Relaxed crystal structures

U3SnO (Pm-3m), relaxed in PBE:
{"group": "Pm-3m", "cell": {"a": 4.688}, "sites": [["U", "3c", 0, 0.5, 0.5], ["Sn", "1a", 0, 0, 0], ["O", "1b", 0.5, 0.5, 0.5]]}
